Relaxed structures: amorphous Sn80In14Zr6 oxide

A learned potential made each cell by melting and quenching, and DFT then relaxed it at 0 K.

A cell of the glass, with its volume free (In4O64Sn27Zr2), relaxed in r2SCAN+rVV10:
97
Lattice="10.7535 0 0 0 10.7535 0 0 0 10.7535" pbc="T T T"
O 4.685 5.058 0.004
O 4.408 2.435 0.17
Sn 3.085 6.389 0.334
Sn 3.318 0.773 0.445
O 1.405 1.603 0.45
Sn 0.834 3.596 0.817
O 7.106 3.848 0.843
Sn 6.524 1.788 0.854
O 7.315 6.79 0.902
O 5.253 0.14 1.089
O 0.133 5.543 1.063
Sn 9.353 10.025 1.109
O 10.263 8.19 1.27
In 8.846 4.965 1.404
O 8.166 0.881 1.766
O 9.863 3.157 1.78
O 5.812 8.576 2.027
O 2.838 10.418 2.047
In 5.013 4.218 2.179
O 3.329 6.033 2.274
O 10.647 0.127 2.415
O 2.016 3.548 2.443
O 5.732 2.368 2.596
Sn 7.266 7.457 2.86
Sn 4.816 10.089 2.94
Sn 9.5 1.723 3.1
O 6.062 5.856 3.08
O 8.592 9.018 3.096
O 8.87 6.25 3.167
Sn 10.408 7.881 3.402
Sn 1.647 0.13 3.646
Sn 2.191 5.026 3.739
O 1.413 8.786 3.72
O 0.444 6.089 4.111
O 3.735 0.48 4.203
O 4.218 4.49 4.217
O 4.231 8.543 4.227
O 0.58 1.742 4.292
O 9.101 3.28 4.445
O 6.266 10.52 4.402
Sn 4.896 6.594 4.505
O 8.943 0.749 4.82
O 6.821 7.684 4.895
In 9.401 5.254 4.992
O 2.943 6.521 5.05
O 9.746 8.528 5.354
Zr 8.007 9.758 5.401
Sn 2.619 8.444 5.512
O 2.085 4.226 5.604
Sn 5.155 0.92 5.673
O 1.691 10.27 5.703
Sn 10.024 2.164 5.926
O 6.006 2.792 5.869
O 3.494 2.113 6.104
O 5.495 5.722 6.247
Sn 4.253 3.971 6.252
O 10.502 4.262 6.562
O 1.152 7.532 6.691
O 8.62 5.968 6.762
O 6.79 0.559 7.039
Sn 1.445 5.51 7.001
Sn 6.927 6.914 7.05
O 3.795 7.948 7.132
Sn 2.377 0.841 7.164
O 7.399 8.826 7.162
O 9.255 10.441 7.167
O 4.121 10.595 7.154
O 0.624 1.819 7.292
Sn 10.614 8.968 7.313
O 8.858 2.487 7.525
Sn 6.851 2.473 7.786
O 3.166 4.889 7.855
O 5.029 3.242 8.163
O 1.134 10.273 8.264
O 7.408 4.295 8.416
Sn 9.459 4.405 8.389
O 0.299 5.69 8.615
Sn 4.072 9.114 8.66
Zr 7.852 10.311 8.752
O 2.508 1.951 8.914
O 9.732 8.255 8.947
O 6.448 6.984 8.989
O 5.903 9.621 9.238
Sn 0.462 1.279 9.343
Sn 3.604 3.602 9.457
O 7.075 1.428 9.623
O 10.501 3.15 9.745
O 3.025 10.228 9.834
O 9.685 0.187 10.025
In 6.69 5.257 10.08
O 8.947 5.582 10.059
O 1.727 7.485 10.232
Sn 10.578 6.938 10.253
O 4.314 7.837 10.386
O 2.211 4.579 10.474
Sn 6.231 8.279 10.74
O 7.847 9.431 10.711

A cell of the glass, with its volume free (In6O67Sn27Zr2), relaxed in r2SCAN+rVV10:
102
Lattice="10.9494 0 0 0 10.9494 0 0 0 10.9494" pbc="T T T"
O 2.276 7.54 0.004
Sn 6.32 8.814 0.107
In 0.006 2.441 0.221
O 5.507 3.092 0.522
O 10.677 0.433 0.711
O 9.026 8.361 0.652
O 2.509 4.754 0.967
Sn 3.577 2.783 1.109
O 10.784 6.469 1.089
Sn 3.725 6.649 1.06
O 6.681 7.013 1.128
Sn 8.733 6.385 1.159
Sn 0.808 8.299 1.192
O 4.322 0.776 1.335
Sn 6.321 1.292 1.299
O 8.394 1.514 1.334
O 4.617 8.544 1.379
O 6.785 10.205 1.512
O 2.141 9.802 1.615
Zr 8.957 10.352 1.553
O 10.343 3.739 1.674
O 1.72 2.332 1.847
Sn 0.848 5.119 2.265
In 0.886 0.289 2.44
O 8.106 4.957 2.519
O 2.004 6.943 2.452
O 10.619 9.35 2.569
Sn 3.847 10.09 2.697
Sn 8.764 2.989 2.767
O 6.771 2.494 2.93
O 4.536 6.181 2.881
O 4.149 3.025 3.034
Sn 6.393 7.017 3.121
O 8.519 7.398 3.121
O 10.278 1.628 3.477
O 8.404 10.449 3.561
O 5.236 0.307 3.774
O 2.44 0.57 3.774
O 2.186 4.651 3.811
O 10.687 5.481 3.81
Sn 2.389 2.639 3.972
O 5.855 8.661 4.051
O 3.19 8.762 4.163
Sn 2.945 6.616 4.273
Sn 5.463 2.302 4.425
Sn 8.871 5.708 4.426
In 9.516 8.839 4.544
O 8.713 3.656 4.773
Sn 6.758 10.388 4.818
O 6.937 6.184 4.862
O 0.066 10.226 5.29
Sn 10.578 1.19 5.365
O 7.041 1.377 5.366
O 3.759 2.478 5.497
O 1.5 7.205 5.527
O 1.195 2.383 5.588
O 4.324 6.366 5.726
O 9.652 7.066 5.723
O 6.015 3.759 5.825
O 7.891 9.132 5.89
In 2.048 9.267 5.853
In 6.067 7.905 6.131
Sn 7.773 2.955 6.47
O 5.454 9.945 6.452
O 2.415 0.103 6.909
O 9.565 1.973 6.852
O 0.272 4.686 6.882
Sn 4.956 4.997 7.021
Sn 0.195 6.664 7.036
Sn 2.676 2.139 7.159
O 6.3 6.451 7.537
O 3.445 8.49 7.541
O 0.72 8.683 7.588
O 3.227 4.123 7.709
O 8.602 4.384 7.688
O 7.062 1.89 8.005
O 4.339 1.456 8.131
Zr 4.298 10.283 8.105
Sn 10.476 3.471 8.202
O 0.994 1.939 8.276
O 9.622 10.459 8.314
O 9.579 6.952 8.464
In 0.742 10.779 8.505
O 1.649 6.338 8.575
O 5.957 4.302 8.656
Sn 7.742 5.892 8.83
Sn 2.123 8.223 9.085
Sn 8.269 0.851 9.166
Sn 5.394 2.594 9.437
O 2.509 10.198 9.413
Sn 9.318 8.69 9.504
O 9.541 2.313 9.608
Sn 2.514 4.811 9.636
O 7.41 7.858 9.551
O 5.28 9.586 9.612
O 0.638 4.03 9.876
O 3.318 2.925 10.063
O 6.493 1.11 10.231
O 4.157 5.896 10.188
O 0.271 8.889 10.193
O 8.279 10.264 10.417
O 8.407 5.217 10.536

A cell of the glass, with its volume free (In4O66Sn28Zr2), relaxed in r2SCAN+rVV10:
100
Lattice="10.8635 0 0 0 10.8635 0 0 0 10.8635" pbc="T T T"
O 1 0.55 0.064
Sn 2.967 0.904 0.133
O 6.992 4.72 0.059
O 1.496 7.18 0.469
O 2.881 9.655 0.513
O 9.58 3.951 0.57
O 9.633 1.2 0.734
O 2.475 2.769 0.726
Zr 0.438 2.668 0.788
O 5.941 9.557 0.758
O 3.728 5.591 0.937
Sn 4.389 8.218 0.857
Sn 7.677 8.411 0.866
Sn 7.87 2.985 1.092
Sn 0.071 6.01 1.261
O 9.166 7.166 1.438
O 6.319 1.587 1.531
O 6.084 7.203 1.474
Sn 5.77 5.23 1.56
O 4.741 3.512 2.013
O 3.579 0.541 2.103
O 0.898 4.308 2.076
Sn 2.883 4.219 2.309
O 7.385 4.294 2.52
O 8.441 9.526 2.476
Sn 9.819 0.3 2.578
O 0.188 9.532 2.566
O 0.459 1.681 2.714
O 3.713 8.258 2.715
In 2.29 9.761 2.719
O 8.5 1.842 2.826
Sn 4.857 1.746 3.025
O 0.147 6.62 3.194
Sn 9.745 8.089 3.261
O 5.454 5.635 3.561
O 3.02 2.69 3.74
O 2.724 5.616 3.769
O 5.945 0.174 3.967
O 6.011 2.636 4.446
O 1.72 10.848 4.419
Sn 1.324 1.964 4.545
Sn 6.835 4.488 4.471
O 8.354 5.913 4.523
In 4.217 7.037 4.463
Sn 7.684 1.481 4.598
O 9.618 0.508 4.686
O 0.528 3.832 4.858
O 6.07 8.164 4.924
O 8.999 8.603 5.049
O 3.347 8.908 5.237
O 8.425 3.319 5.388
Sn 5.123 9.903 5.384
Sn 1.991 5.183 5.565
Sn 9.811 4.792 5.771
Sn 7.652 7.289 5.862
O 0.419 6.316 6.021
O 3.867 0.546 6.11
O 7.537 0.523 6.324
O 6.191 4.905 6.278
O 3.64 6.033 6.314
Sn 2.09 10.227 6.318
O 2.812 3.474 6.396
Sn 9.433 10.363 6.432
O 1.091 1.348 6.519
O 0.3 9.283 6.63
O 9.01 6.229 6.97
Sn 4.544 4.384 7.355
O 5.256 9.611 7.356
O 0.007 4.114 7.481
O 6.593 7.154 7.549
O 8.615 8.85 7.525
O 5.426 2.408 7.724
Zr 10.5 7.479 7.835
In 7.519 2.005 8.037
Sn 1.564 2.815 7.968
Sn 4.421 0.634 8.097
O 9.451 0.732 8.097
O 2.739 10.021 8.2
O 8.192 3.992 8.414
Sn 6.82 8.96 8.441
O 1.373 6.987 8.608
O 2.809 4.405 8.701
O 6.675 0.063 8.804
O 2.822 1.642 8.938
O 5.283 5.212 8.977
Sn 7.185 5.725 9.064
Sn 9.975 4.327 9.324
O 9.353 6.254 9.416
O 10.737 9.152 9.37
O 0.106 2.505 9.501
In 1.904 8.799 9.723
Sn 10.08 0.11 9.909
O 3.789 7.578 9.92
O 7.054 7.665 9.945
Sn 2.585 5.882 10.01
O 4.701 0.608 10.137
O 7.641 2.017 10.189
O 0.772 4.85 10.466
O 8.328 10.014 10.591
Sn 6.6 0.408 10.812

A cell of the glass, with its volume free (In6O67Sn27Zr2), relaxed in r2SCAN+rVV10:
102
Lattice="10.927 0 0 0 10.927 0 0 0 10.927" pbc="T T T"
Sn 1.417 6.455 0.009
O 7.436 6.47 0.072
O 6.376 0.419 0.219
In 5.66 2.335 0.345
Sn 8.806 8.038 0.257
O 7.837 2.653 0.432
Sn 8.013 4.619 0.442
O 1.759 10.536 0.729
In 2.94 3.796 0.829
O 10.508 6.742 0.846
O 10.27 9.311 0.751
O 1.093 4.601 0.906
O 2.276 7.866 1.226
O 7.175 8.861 1.331
O 4.261 9.85 1.512
O 4.805 3.82 1.719
O 9.396 4.43 1.827
O 10.628 0.826 1.899
Sn 10.925 2.964 1.862
O 5.461 6.481 1.872
Sn 6.149 10.471 1.965
In 3.017 0.601 2.159
O 2.038 2.452 2.395
In 0.921 9.045 2.411
O 5.041 1.228 2.498
O 8.676 7.147 2.475
Sn 10.302 5.994 2.802
O 7.51 0.812 2.913
Sn 6.828 7.601 2.899
Sn 5.04 4.999 3.344
O 0.547 4.36 3.441
Sn 9.417 0.58 3.459
O 9.833 2.505 3.61
O 6.855 3.989 3.634
O 0.734 7.245 3.613
O 10.11 9.572 3.629
O 3.169 5.484 3.731
O 2.063 10.444 3.672
O 6.344 9.34 3.75
Sn 6.091 2.152 3.937
In 2.418 3.423 4.273
O 6.267 6.387 4.412
O 4.456 3.22 4.458
O 9.472 5.512 4.652
O 3.305 8.185 4.896
Sn 2.084 6.691 5.121
Sn 10.452 3.761 5.195
O 4.648 10.757 5.252
O 9.315 0.311 5.476
O 6.723 1.158 5.489
O 0.918 2.301 5.513
Zr 7.594 5.164 5.492
Sn 10.076 9.241 5.603
Sn 2.874 10.034 5.552
O 1.649 4.774 5.722
Sn 6.363 9.935 5.736
O 8.563 3.318 5.821
O 8.094 8.64 5.781
O 0.885 10.28 6.23
O 0.513 7.677 6.325
O 6.126 4.282 6.431
Sn 8.217 1.528 6.77
O 2.841 0.856 7.01
O 2.972 6.275 7.136
Sn 0.841 1.208 7.244
O 10.714 4.345 7.201
O 5.905 8.478 7.18
O 8.288 6.233 7.255
O 2.955 9.019 7.438
O 7.273 10.688 7.487
O 9.865 9.29 7.633
O 9.926 1.703 7.816
Sn 1.96 4.511 7.75
Sn 4.289 7.542 7.921
Sn 8.087 8.247 7.868
Sn 0.968 8.934 8.011
O 3.768 3.662 8.16
O 7.602 2.704 8.329
Zr 5.772 3.882 8.29
Sn 9.893 5.632 8.421
O 1.57 2.613 8.552
O 5.457 6.012 8.644
Sn 3.399 1.55 8.863
O 5.391 1.831 8.943
O 0.926 10.798 8.967
O 0.919 5.636 9.106
O 9.53 7.376 9.3
In 6.166 10.572 9.288
O 3.988 10.561 9.501
O 7.426 8.843 9.63
Sn 9.077 2.274 9.692
O 1.696 8.158 9.696
O 9.188 4.363 9.762
O 9.029 0.334 10.043
O 4.561 8.024 9.964
O 6.097 4.341 10.416
O 3.343 5.609 10.699
Sn 5.286 6.256 10.716
Sn 10.848 0.137 10.838
O 10.838 2.272 10.803
Sn 3.154 9.241 10.835
O 3.505 2.013 10.89

A cell of the glass, with its volume free (In4O66Sn28Zr2), relaxed in r2SCAN+rVV10:
100
Lattice="10.8811 0 0 0 10.8811 0 0 0 10.8811" pbc="T T T"
O 0.754 4.889 0.047
O 3.4 3.871 0.256
Sn 9.698 5.665 0.343
Sn 4.252 10.585 0.31
O 9.405 3.617 0.364
O 0.872 2.171 0.513
Sn 1.174 0.149 0.614
O 5.706 9.315 0.917
O 6.951 1.652 1.033
In 5.205 2.94 1.109
Sn 4.303 6.253 1.145
O 9.166 0.222 1.223
O 2.552 9.762 1.455
Sn 1.787 3.909 1.609
O 4.051 1.129 1.658
Sn 8.675 2.287 1.688
O 5.552 4.884 1.976
O 9.578 6.293 2.15
O 0.588 0.366 2.495
O 2.838 5.474 2.515
O 8.171 3.929 2.766
O 4.682 7.374 2.819
Sn 6.093 8.831 2.831
O 0.144 3.811 2.896
O 8.063 9.032 2.874
O 2.379 2.571 3.01
O 5.609 2.573 3.174
Sn 9.504 10.535 3.185
In 1.67 9.573 3.441
O 9.375 1.661 3.459
O 10.512 8.864 3.5
Sn 4.16 1.288 3.627
Sn 6.46 4.293 3.77
Sn 9.609 5.054 3.764
O 4.925 10.13 3.804
Sn 0.613 2.028 3.918
Zr 3.493 6.319 4.424
O 2.63 0.277 4.453
O 7.744 5.902 4.459
O 2.226 7.973 4.637
O 0.175 0.232 4.807
O 10.415 6.592 4.782
Zr 8.934 8.056 4.763
O 6.68 8.259 4.852
O 5.172 5.217 5.061
O 3.908 2.349 5.308
O 8.664 10.086 5.317
O 7.014 3.143 5.388
O 9.94 3.991 5.461
O 2.059 5.526 5.674
O 5.935 0.509 5.85
O 1.205 2.467 5.819
Sn 5.158 9.474 5.815
O 4.535 7.516 5.857
Sn 1.011 7.213 6.113
Sn 6.455 6.531 6.169
Sn 2.607 1.107 6.339
O 10.56 8.639 6.341
O 9.143 1.409 6.586
Sn 10.384 10.64 6.582
In 5.374 2.749 6.69
Sn 8.517 3.335 6.725
O 8.307 7.378 6.709
O 3.528 10.132 6.784
Sn 7.542 0.121 6.95
In 0.815 4.161 6.992
O 7.286 4.892 7.322
O 1.25 0.042 7.518
O 6.365 9.406 7.499
O 0.051 6.179 7.622
O 3.738 1.803 7.82
O 7.023 2 7.88
O 1.94 7.899 8.095
O 9.098 10.127 8.058
O 9.892 3.731 8.18
O 5.986 6.93 8.153
O 4.905 4.096 8.355
O 2.324 4.915 8.447
Sn 9.292 7.161 8.423
Sn 2.613 9.713 8.511
O 1.358 2.588 8.714
Sn 3.273 3.186 9.188
Sn 6.403 5.24 9.204
Sn 6.199 8.55 9.441
Sn 1.594 6.398 9.521
O 4.341 9.31 9.549
O 8.433 5.737 9.631
O 9.032 1.465 9.793
Sn 10.589 2.771 9.796
O 8.228 8.347 9.8
O 7 10.602 9.784
Sn 6.881 1.754 9.865
O 2.575 0.181 10.018
O 10.633 7.132 10.047
Sn 8.995 10.287 10.147
O 4.87 1.573 10.191
O 0.068 9.994 10.248
O 6.644 3.702 10.423
O 5.77 6.678 10.64
O 2.895 6.993 10.856

A cell of the glass, with its volume free (In4O64Sn27Zr2), relaxed in r2SCAN+rVV10:
97
Lattice="10.6112 0 0 0 10.6112 0 0 0 10.6112" pbc="T T T"
O 5.516 6.228 0.057
O 9.553 4.248 0.26
O 0.597 7.422 0.331
O 4.294 9.653 0.551
O 1.572 4.848 0.732
Sn 3.529 5.575 0.681
Sn 2.715 0.215 0.817
O 6.884 8.75 0.827
In 9.699 10.332 1.009
Sn 0.587 3.158 1.109
O 9.696 1.793 1.172
O 7.196 3.168 1.157
Sn 5.906 10.535 1.277
O 4.588 1.567 1.515
O 1.17 9.941 1.638
O 8.512 6.188 1.662
O 7.76 0.351 1.844
O 2.128 2.017 1.815
In 6.445 5.075 1.755
O 3.033 7.098 1.921
O 4.42 4.385 2.097
O 9.629 8.661 2.228
Zr 1.091 8.018 2.443
Sn 8.212 2.154 2.645
Sn 7.716 8.062 2.586
O 6.001 6.867 2.777
O 10.232 3.66 2.85
O 5.199 9.524 3.07
Sn 3.656 2.669 3.164
O 7.575 4.119 3.425
Sn 4.303 7.665 3.475
Sn 9.374 5.335 3.566
O 6.427 1.753 3.821
O 0.381 6.61 3.765
O 2.56 8.753 3.789
O 7.555 9.506 4.039
O 8.307 6.916 4.139
O 3.823 0.953 4.319
O 9.142 1.439 4.304
O 2.17 3.64 4.251
O 1.124 0.981 4.352
In 0.278 2.732 4.831
O 4.654 3.665 4.759
Sn 5.622 10.545 4.757
O 3.527 6.511 4.97
Sn 6.599 3.363 5.057
O 0.25 9.125 5.07
O 9.381 4.181 5.238
Zr 2.21 10.331 5.181
O 5.712 7.928 5.34
Sn 8.979 10.252 5.259
Sn 3.09 4.634 5.784
O 6.817 5.199 5.896
Sn 7.475 7.084 5.942
Sn 0.564 7.341 5.963
O 7.024 0.381 6.105
O 4.161 9.773 6.166
O 1.212 5.469 6.298
O 9.377 6.455 6.475
O 8.353 8.723 6.497
Sn 4.33 7.516 6.753
O 0.1 2.869 7
O 6.641 2.891 6.984
O 9.576 0.137 7.096
O 2.371 7.923 7.071
O 1.922 0.338 7.174
Sn 9.905 4.67 7.161
O 4.413 5.507 7.221
O 2.756 3.467 7.391
Sn 6.261 4.792 7.823
O 6.539 6.847 7.883
O 0.106 8.061 7.926
Sn 6.893 0.93 8.024
O 4.907 1.203 8.067
Sn 3.531 10.349 8.226
In 0.278 1.229 8.297
Sn 9.094 9.115 8.349
O 8.302 4.649 8.48
O 4.636 8.545 8.541
O 8.575 1.748 8.787
O 0.294 5.492 8.83
O 7.185 9.629 8.779
Sn 1.968 4.26 9.008
Sn 1.639 7.737 9.124
O 2.851 6.214 9.435
O 6.148 3.686 9.487
O 8.481 7.506 9.626
O 2.241 9.521 9.601
O 10.144 10.232 9.647
O 3.063 1.208 9.74
O 0.85 2.696 9.717
Sn 6.31 7.894 9.657
Sn 4.746 2.275 10.02
Sn 8.107 3.179 9.996
O 3.635 3.889 10.098
O 6.345 1.083 10.188
Sn 9.697 6.176 10.47
